Relaxed structures: R-3m Ba2PCl(01-12) on P63/mmc MoTe2(0001)

2 cells of Ba2PCl(01-12) on 7 of MoTe2(0001), with [20-2-1] along [5-4-10]; the film is strained by +2.7% and +1.0% in the plane and −1.5% along its normal. The learned potential PET-MAD placed the film on the substrate, for up to three pairs of terminations. DFT then relaxed up to 6 Å on each side of the interface, with the rest of the substrate held and the rest of the film rigid, and the same atoms of each slab alone.

The interface (24 Ba, 12 Cl, 28 Mo, 12 P and 56 Te atoms), relaxed in r2SCAN+rVV10:
132
Lattice="-1.7729 9.2123 0 -7.0916 -6.1415 0 0 0 64" pbc="T T F"
Te -7.097 -2.047 7.176
Te -3.551 -2.047 7.176
Te -5.324 1.024 7.176
Te -1.778 1.024 7.176
Te -7.097 4.094 7.176
Te -3.551 4.094 7.176
Te -1.778 7.165 7.176
Mo -7.099 -4.094 8.966
Mo -5.326 -1.023 8.966
Mo -1.78 -1.023 8.966
Mo -7.099 2.048 8.966
Mo -3.553 2.048 8.966
Mo -5.326 5.119 8.966
Mo -1.78 5.119 8.966
Te -7.098 -2.047 10.759
Te -3.552 -2.047 10.759
Te -5.325 1.023 10.759
Te -1.779 1.023 10.759
Te -7.098 4.094 10.759
Te -3.552 4.094 10.759
Te -1.779 7.165 10.759
Te -7.092 -4.094 14.237
Te -5.319 -1.024 14.237
Te -1.773 -1.024 14.237
Te -7.092 2.047 14.237
Te -3.546 2.047 14.237
Te -5.319 5.118 14.237
Te -1.773 5.118 14.237
Mo -7.092 -2.047 16.032
Mo -3.546 -2.047 16.032
Mo -5.319 1.024 16.032
Mo -1.773 1.024 16.032
Mo -7.092 4.094 16.032
Mo -3.546 4.094 16.032
Mo -1.773 7.165 16.032
Te -7.092 -4.094 17.828
Te -5.319 -1.024 17.828
Te -1.773 -1.024 17.828
Te -7.092 2.047 17.828
Te -3.546 2.047 17.828
Te -5.319 5.118 17.828
Te -1.773 5.118 17.828
Te -7.092 -2.047 21.357
Te -3.546 -2.047 21.357
Te -5.319 1.024 21.357
Te -1.773 1.024 21.357
Te -7.092 4.094 21.357
Te -3.546 4.094 21.357
Te -1.773 7.165 21.357
Mo -7.092 -4.094 23.152
Mo -5.319 -1.024 23.152
Mo -1.773 -1.024 23.152
Mo -7.092 2.047 23.152
Mo -3.546 2.047 23.152
Mo -5.319 5.118 23.152
Mo -1.773 5.118 23.152
Te -7.092 -2.047 24.948
Te -3.546 -2.047 24.948
Te -5.319 1.024 24.948
Te -1.773 1.024 24.948
Te -7.092 4.094 24.948
Te -3.546 4.094 24.948
Te -1.773 7.165 24.948
Te -7.104 -4.106 28.445
Te -5.322 -1.027 28.449
Te -7.096 2.02 28.44
Te -3.55 2.027 28.434
Te -5.319 5.094 28.446
Te -1.779 5.103 28.428
Te -1.78 -1.043 28.451
Mo -3.56 -2.068 30.24
Mo -7.109 -2.043 30.234
Mo -5.314 1.025 30.25
Mo -1.798 1.01 30.242
Mo -7.103 4.059 30.227
Mo -3.526 4.06 30.235
Mo -1.774 7.131 30.24
Te -7.091 -4.089 31.996
Te -1.78 -1.051 32.023
Te -5.337 -1.026 32.024
Te -7.106 2.031 32.039
Te -5.317 5.069 31.994
Te -1.778 5.098 32.049
Te -3.544 2.033 32.059
Ba -4.046 -2.453 35.152
Ba -0.46 0.516 35.188
P -6.644 -3.077 36.614
P -3.095 0.021 36.637
Cl -4.2 4.859 37.04
Cl -7.734 1.749 37.088
Ba -5.809 -0.461 38.316
Ba -2.264 2.632 38.292
Ba -6.893 4.384 38.732
Ba -3.362 7.451 38.743
Cl -5.039 2.231 40.433
Cl -1.492 5.303 40.433
P -4.234 -2.288 40.463
P -0.687 0.79 40.454
Ba -6.747 -2.969 42.235
Ba -3.201 0.102 42.235
Ba -7.877 1.939 42.335
Ba -4.331 5.01 42.335
Cl -5.964 -0.277 44.152
Cl -2.419 2.794 44.152
P -6.853 4.33 44.151
P -3.307 7.401 44.151
Ba -4.057 -2.492 45.964
Ba -0.511 0.579 45.964
Ba -5.187 2.416 46.064
Ba -1.642 5.487 46.064
Cl -6.821 -2.871 47.881
Cl -3.275 0.2 47.881
P -7.709 1.736 47.88
P -4.163 4.807 47.88
Ba -6.686 4.127 49.694
Ba -3.14 7.197 49.694
Ba -6.044 -0.178 49.794
Ba -2.498 2.893 49.794
Cl -4.131 -2.394 51.611
Cl -0.585 0.677 51.611
P -5.019 2.213 51.609
P -1.474 5.284 51.609
Ba -7.623 1.642 53.311
Ba -4.077 4.713 53.311
Ba -6.955 -2.715 53.656
Ba -3.409 0.356 53.656
Cl -6.795 4.26 55.126
Cl -3.249 7.331 55.126
P -6.072 -0.157 55.423
P -2.526 2.914 55.423
Ba -5.109 2.319 56.813
Ba -1.563 5.39 56.813

The strained slab of R-3m Ba2PCl(01-12) alone (24 Ba, 12 Cl and 12 P atoms), relaxed in r2SCAN+rVV10:
48
Lattice="-1.7729 9.2123 0 -7.0916 -6.1415 0 0 0 35.84" pbc="T T F"
Ba -4.076 -2.489 7.126
Ba -0.531 0.581 7.126
P -6.684 -3.061 8.471
P -3.139 0.011 8.472
Cl -7.77 1.775 8.898
Cl -4.222 4.847 8.899
Ba -5.836 -0.457 10.244
Ba -2.288 2.615 10.244
Ba -6.934 4.394 10.649
Ba -3.39 7.466 10.65
P -4.256 -2.281 12.341
P -0.711 0.791 12.342
Cl -5.056 2.226 12.29
Cl -1.509 5.297 12.289
Ba -6.767 -2.967 14.147
Ba -3.221 0.104 14.147
Ba -7.897 1.941 14.247
Ba -4.352 5.011 14.247
Cl -5.985 -0.275 16.064
Cl -2.439 2.796 16.064
P -6.873 4.332 16.063
P -3.328 7.402 16.063
Ba -4.077 -2.49 17.876
Ba -0.532 0.58 17.876
Ba -5.208 2.418 17.976
Ba -1.662 5.488 17.976
Cl -6.841 -2.869 19.793
Cl -3.295 0.202 19.793
P -7.73 1.738 19.792
P -4.184 4.808 19.792
Ba -6.707 4.128 21.605
Ba -3.161 7.199 21.605
Ba -6.064 -0.176 21.706
Ba -2.518 2.894 21.706
Cl -4.152 -2.392 23.523
Cl -0.606 0.679 23.523
P -5.04 2.215 23.521
P -1.494 5.285 23.521
Ba -7.644 1.644 25.223
Ba -4.098 4.714 25.223
Ba -6.976 -2.714 25.568
Ba -3.43 0.357 25.568
Cl -6.816 4.262 27.038
Cl -3.27 7.332 27.038
P -6.092 -0.155 27.335
P -2.546 2.915 27.335
Ba -5.129 2.321 28.725
Ba -1.584 5.391 28.725
